Relaxed structures from a DFT study of these cases:
- a Ge dangling bond (backed by three Ge) with added H near the interface of SiO2 on Ge(001)
- a Ge dangling bond (backed by three Ge) near the interface of SiO2 on Ge(001)

They can include metastable forms and reference structures, such as a clean host or a free molecule. Learned potentials proposed many of the starting structures, and made any amorphous part.

A periodic cell (Ge96H4O71Si30, charge -2), relaxed in r2SCAN:
201
Lattice="11.3532 0 0 0 11.3532 0 -0.0758 -0.4005 28.642" pbc="T T T"
O 11.293 5.652 0.366
O 5.588 11.181 0.356
Ge 9.78 10.049 0.674
Ge 6.84 6.797 0.774
Ge 10.22 4.338 0.895
Ge 6.647 1.07 1.057
Ge 1.951 1.805 1.105
Ge 3.601 3.642 1.053
Ge 4.471 10.004 1.067
Ge 1.092 6.745 1.157
Ge 8.374 5.441 2.14
Ge 11.136 8.534 2.176
Ge 0.014 2.711 2.311
Ge 5.63 8.299 2.317
Ge 8.401 11.24 2.284
Ge 5.425 2.695 2.369
Ge 2.681 5.43 2.432
Ge 2.819 11.259 2.383
Ge 9.764 6.982 3.591
Ge 9.857 1.298 3.673
Ge 6.993 4.081 3.666
Ge 4.16 6.911 3.72
Ge 7.06 9.739 3.735
Ge 1.297 9.801 3.663
Ge 4.188 1.239 3.894
Ge 1.288 4.086 3.896
Ge 8.441 2.709 5.104
Ge 5.626 5.528 5.122
Ge 11.213 5.617 5.109
Ge 2.735 8.379 5.092
Ge 8.465 8.352 5.146
Ge 11.283 11.236 5.111
Ge 5.657 11.175 5.186
Ge 2.762 2.683 5.25
Ge 9.829 4.167 6.536
Ge 1.321 1.267 6.602
Ge 7.058 1.277 6.575
Ge 4.215 4.128 6.589
Ge 1.323 6.974 6.559
Ge 7.025 6.953 6.561
Ge 4.165 9.774 6.55
Ge 9.885 9.794 6.552
Ge 11.287 2.766 7.943
Ge 5.654 2.722 7.989
Ge 2.793 5.577 7.963
Ge 8.452 5.569 7.992
Ge 5.613 8.382 7.956
Ge 11.313 8.417 7.997
Ge 2.78 11.221 7.978
Ge 8.491 11.233 7.973
Ge 4.213 1.291 9.393
Ge 9.898 1.337 9.366
Ge 1.381 4.147 9.392
Ge 7.058 4.145 9.426
Ge 4.213 6.981 9.402
Ge 9.882 6.987 9.42
Ge 1.37 9.834 9.434
Ge 7.038 9.809 9.371
Ge 5.652 -0.115 10.801
Ge -0.027 -0.026 10.799
Ge 2.818 2.732 10.812
Ge 8.511 2.735 10.803
Ge -0.006 5.586 10.818
Ge 5.655 5.589 10.814
Ge 2.842 8.44 10.8
Ge 8.469 8.444 10.818
Ge 7.095 1.294 12.201
Ge 4.257 4.14 12.224
Ge 9.946 4.122 12.232
Ge 1.431 7.035 12.206
Ge 9.868 9.937 12.198
Ge 1.396 1.336 12.279
Ge 7.048 7.018 12.253
Ge 4.24 9.841 12.265
Ge 0.013 8.57 13.506
Ge 5.718 2.704 13.607
Ge 2.869 5.597 13.6
Ge 8.515 5.57 13.574
Ge 2.818 -0.092 13.686
Ge 8.475 -0.045 13.721
Ge 0.005 2.749 13.735
Ge 5.646 8.441 13.714
Ge 9.989 7.06 14.816
Ge 7.147 4.116 15.012
Ge 4.255 1.341 15.058
Ge 1.409 4.282 15.084
Ge 4.205 7.014 15.124
Ge 1.414 9.829 15.128
Ge 9.909 1.339 15.202
Ge 7.048 9.848 15.16
Ge 0.442 6.251 16.209
Ge 3.141 3.1 16.304
Ge 5.568 5.371 16.342
Ge 8.789 8.546 16.283
Ge 2.3 7.921 16.378
Ge 5.599 -0.063 16.538
Ge 8.857 3.136 16.468
Ge 11.104 10.992 16.538
H 9.92 4.212 16.677
O 10.061 9.603 16.884
O 4.302 4.283 16.966
O 6.716 0.999 17.42
O 2.516 2.383 17.828
O 6.581 5.742 17.78
O 10.903 6.108 17.768
O 8.34 7.764 17.805
H 2.584 8.253 17.844
O 4.646 10.479 17.842
O 8.419 2.775 18.171
O 5.752 8.127 18.16
O 0.002 0.043 18.271
Si 7.017 7.145 18.46
Si 7.1 1.977 18.644
O 1.322 4.554 18.732
Si 5.207 9.428 18.941
O 5.904 2.995 18.992
Si 2.248 3.298 19.119
Si 0.185 5.613 19.158
O 8.98 10.634 19.338
Si 10.585 10.758 19.544
O 3.585 3.921 19.757
O 6.433 10.049 19.772
O 0.858 6.884 19.909
O 11.076 9.259 19.905
O 7.328 1.153 20.015
O 4.087 8.928 19.986
Si 5.123 3.77 20.146
O 10.436 4.91 20.098
O 7.336 7.057 20.071
Si 7.673 10.947 20.225
O 1.567 2.439 20.313
O 5.643 5.256 20.416
O 10.871 0.351 20.832
Si 0.518 8.198 20.783
Si 6.925 5.898 21.13
O 9.595 2.634 21.211
Si 9.609 4.249 21.307
O 8.101 4.8 21.257
O 1.881 8.896 21.32
Si 3.421 8.41 21.353
O 3.393 6.782 21.461
O 5.234 3.034 21.59
O 1.684 4.564 21.839
O 7.932 10.657 21.789
Si 10.471 1.462 21.923
Si 1.636 2.917 21.862
O 11.078 7.674 22.106
Si 2.691 5.702 22.457
O 0.406 2.179 22.587
O 6.502 6.389 22.626
O 4.199 9.065 22.614
O 2.943 2.433 22.662
O 10.33 4.614 22.717
Si 4.297 3.287 22.885
O 9.678 0.727 23.132
O 3.891 4.842 23.14
Si 8.203 0.079 23.18
O 7.162 1.297 23.385
O 4.844 0.138 23.544
O 1.8 6.59 23.477
Si 0.385 7.395 23.567
Si 4.347 10.002 23.926
O 8.347 5.373 24.118
Si 5.785 1.261 24.223
O 5.083 2.711 24.151
Si 9.926 5.141 24.186
Si 7.061 6.32 24.157
O 0.629 8.837 24.233
O 7.979 10.37 24.373
O 10.722 6.52 24.46
O 7.518 7.808 24.555
O 2.905 10.171 24.617
O 5.494 9.401 24.907
Si 7.094 9.249 25.137
O 6.115 5.687 25.327
Si 1.626 9.484 25.316
O 10.2 4.103 25.397
O 6.079 0.968 25.791
O 8.281 2.398 26.055
O 2.194 8.293 26.25
O 0.777 10.551 26.19
Si 9.177 3.652 26.58
H 9.608 7.898 26.648
Si 6.498 4.944 26.746
O 7.498 9.294 26.705
Si 6.858 2.017 26.758
O 5.986 3.401 26.8
O 8.13 4.877 26.894
Si 8.607 8.467 27.58
Si 0.756 10.817 27.799
O 9.916 3.208 27.931
Si 2.403 8.312 27.853
O 5.859 5.722 28.012
O 1.609 0.806 28.068
O 7.168 1.431 28.209
O 3.906 8.758 28.215
H 3.877 3.59 28.255
O 2.006 6.869 28.415
O 10.673 -0.393 28.516
O 7.954 7.339 28.5
O 1.417 9.469 28.465
